Relaxed structures: C2/c LaNbO4(22-1) on Fd-3m Ge(111)

1 cell of LaNbO4(22-1) on 4 of Ge(111), with [1-10] along [1-21]; the film is strained by +3.6% and −0.1% in the plane and −1.1% along its normal. The learned potential PET-MAD placed the film on the substrate, for up to three pairs of terminations. DFT then relaxed up to 6 Å on each side of the interface, with the rest of the substrate held and the rest of the film rigid, and the same atoms of each slab alone.

The interface (56 Ge, 4 H, 12 La, 12 Nb and 48 O atoms), relaxed in r2SCAN+rVV10:
132
Lattice="0 6.9296 0 -8.0016 0 0 0 0 56" pbc="T T F"
H -5.991 1.156 6.944
H -1.99 1.156 6.944
H -7.991 4.621 6.944
H -3.99 4.621 6.944
Ge -5.992 1.157 8.485
Ge -1.992 1.157 8.485
Ge -7.993 4.622 8.485
Ge -3.992 4.622 8.485
Ge -7.994 2.312 9.264
Ge -3.993 2.312 9.264
Ge -5.993 5.776 9.264
Ge -1.992 5.776 9.264
Ge -7.994 2.311 11.71
Ge -3.993 2.311 11.71
Ge -5.994 5.775 11.71
Ge -1.993 5.775 11.71
Ge -7.995 0.001 12.532
Ge -3.994 0.001 12.532
Ge -5.994 3.465 12.532
Ge -1.994 3.465 12.532
Ge -4.001 0 14.981
Ge 0 0 14.981
Ge -6.001 3.465 14.981
Ge -2 3.465 14.981
Ge -6.001 1.155 15.797
Ge -2 1.155 15.797
Ge -4.001 4.62 15.797
Ge 0 4.62 15.797
Ge -6.001 1.155 18.247
Ge -2 1.155 18.247
Ge -4.001 4.62 18.247
Ge 0 4.62 18.247
Ge -4.001 2.31 19.064
Ge 0 2.31 19.064
Ge -6.001 5.775 19.064
Ge -2 5.775 19.064
Ge -4.001 2.31 21.514
Ge 0 2.31 21.514
Ge -6.001 5.775 21.514
Ge -2 5.775 21.514
Ge -4.001 0 22.331
Ge 0 0 22.331
Ge -6.001 3.465 22.331
Ge -2 3.465 22.331
Ge -6.014 3.446 24.778
Ge -2.016 3.443 24.784
Ge -3.998 6.899 24.785
Ge 0 6.895 24.792
Ge -5.987 1.132 25.579
Ge -2.009 1.131 25.599
Ge -4.021 4.583 25.61
Ge -0.013 4.579 25.598
Ge -7.954 4.476 28.033
Ge -6.129 1.002 28.052
Ge -1.92 1.105 28.092
Ge -4.148 4.599 28.106
Ge -4.058 2.183 28.477
Ge -2 5.642 28.718
Ge -7.981 2.246 29.063
Ge -6.125 5.709 29.083
O -1.921 5.668 30.552
O -4.223 0.643 31.528
O -2.218 3.039 31.708
O -5.527 3.244 31.909
Nb -3.896 2.302 32.183
La -5.697 5.68 32.233
La -7.932 2.267 32.251
Nb -1.827 5.448 32.374
O -0.096 4.645 32.669
O -1.406 0.272 32.862
O -3.594 5.039 33.001
O -6.342 0.721 33.56
O -3.638 2.139 34.028
O -0.353 2.656 34.573
O -6.237 5.006 34.593
O -1.688 5.212 34.808
Nb -7.983 4.4 35.109
La -2.033 0.769 35.246
La -4.011 4.167 35.322
Nb -6.055 0.571 35.401
O -4.346 6.686 35.727
O -5.765 2.315 35.948
O -7.786 6.886 35.956
O -2.471 2.749 36.656
O -7.771 4.219 36.938
O -2.445 0.081 37.632
O -4.552 4.674 37.628
O -5.916 0.293 37.883
Nb -4.199 6.412 38.157
La -6.226 2.796 38.3
La -0.199 6.169 38.341
Nb -2.228 2.556 38.485
O -0.512 1.746 38.763
O -3.982 1.959 39.011
O -1.867 4.292 39.015
O -6.651 4.749 39.703
O -3.95 6.219 39.984
O -6.625 2.081 40.678
O -0.73 6.674 40.674
O -2.095 2.294 40.929
Nb -0.377 1.483 41.203
La -2.404 4.797 41.346
La -4.38 1.24 41.388
Nb -6.408 4.556 41.531
O -4.692 3.747 41.809
O -0.16 3.959 42.057
O -6.048 6.292 42.062
O -2.83 6.749 42.749
O -0.128 1.29 43.03
O -4.836 1.725 43.727
O -2.818 4.073 43.713
O -6.249 4.283 43.958
Nb -4.538 3.464 44.285
La -0.541 3.288 44.433
La -6.608 6.804 44.357
Nb -2.601 6.571 44.573
O -0.904 5.77 44.751
O -2.216 1.392 45.144
O -4.362 5.958 45.115
O -6.912 1.904 45.671
O -4.216 3.334 46.12
O -1.209 3.742 46.743
O -6.958 5.932 46.7
O -2.483 6.38 47.012
La -2.568 1.802 47.368
La -4.857 5.348 47.387
Nb -0.76 5.494 47.372
Nb -6.638 1.769 47.51
O -5.017 0.792 47.829
O -0.339 1.119 48.022
O -6.219 3.418 48.153
O -0.785 5.249 49.084

The strained slab of C2/c LaNbO4(22-1) alone (12 La, 12 Nb and 48 O atoms), relaxed in r2SCAN+rVV10:
72
Lattice="0 6.9296 0 -8.0016 0 0 0 0 32" pbc="T T F"
O -1.856 5.643 6.746
O -4.365 0.554 7.693
O -2.291 2.889 7.813
O -5.606 3.179 7.974
Nb -3.983 2.217 8.324
La -5.755 5.585 8.449
La -0.058 2.203 8.47
Nb -1.875 5.421 8.454
O -0.138 4.568 8.845
O -1.425 0.251 9.067
O -3.671 4.957 9.138
O -6.4 0.674 9.714
O -3.719 2.078 10.165
O -0.399 2.602 10.721
O -6.267 4.975 10.736
O -1.731 5.155 11.087
Nb -0.029 4.361 11.271
La -2.082 0.706 11.407
La -4.025 4.119 11.477
Nb -6.088 0.53 11.557
O -4.381 6.64 11.883
O -5.807 2.274 12.099
O -7.81 6.841 12.114
O -2.494 2.701 12.812
O -7.794 4.171 13.094
O -2.468 0.032 13.787
O -4.574 4.625 13.784
O -5.939 0.245 14.039
Nb -4.221 6.364 14.313
La -6.249 2.748 14.456
La -0.222 6.121 14.497
Nb -2.251 2.507 14.641
O -0.535 1.698 14.918
O -4.004 1.91 15.166
O -1.89 4.244 15.171
O -6.674 4.701 15.858
O -3.972 6.171 16.14
O -6.648 2.033 16.834
O -0.753 6.625 16.83
O -2.118 2.245 17.085
Nb -0.4 1.435 17.359
La -4.402 1.192 17.543
La -2.427 4.748 17.502
Nb -6.431 4.508 17.687
O -4.715 3.698 17.965
O -0.183 3.91 18.213
O -6.07 6.244 18.218
O -2.852 6.701 18.905
O -0.151 1.242 19.186
O -4.858 1.677 19.883
O -2.841 4.025 19.869
O -6.271 4.235 20.114
Nb -4.561 3.416 20.441
La -6.631 6.755 20.513
La -0.564 3.24 20.589
Nb -2.624 6.523 20.729
O -0.927 5.722 20.907
O -2.238 1.343 21.3
O -4.385 5.91 21.271
O -6.934 1.856 21.826
O -4.239 3.286 22.276
O -1.232 3.693 22.899
O -6.981 5.884 22.856
O -2.506 6.332 23.168
La -2.591 1.754 23.524
La -4.88 5.3 23.543
Nb -0.783 5.446 23.527
Nb -6.66 1.72 23.666
O -5.04 0.743 23.985
O -0.361 1.071 24.178
O -6.241 3.37 24.309
O -0.808 5.2 25.24
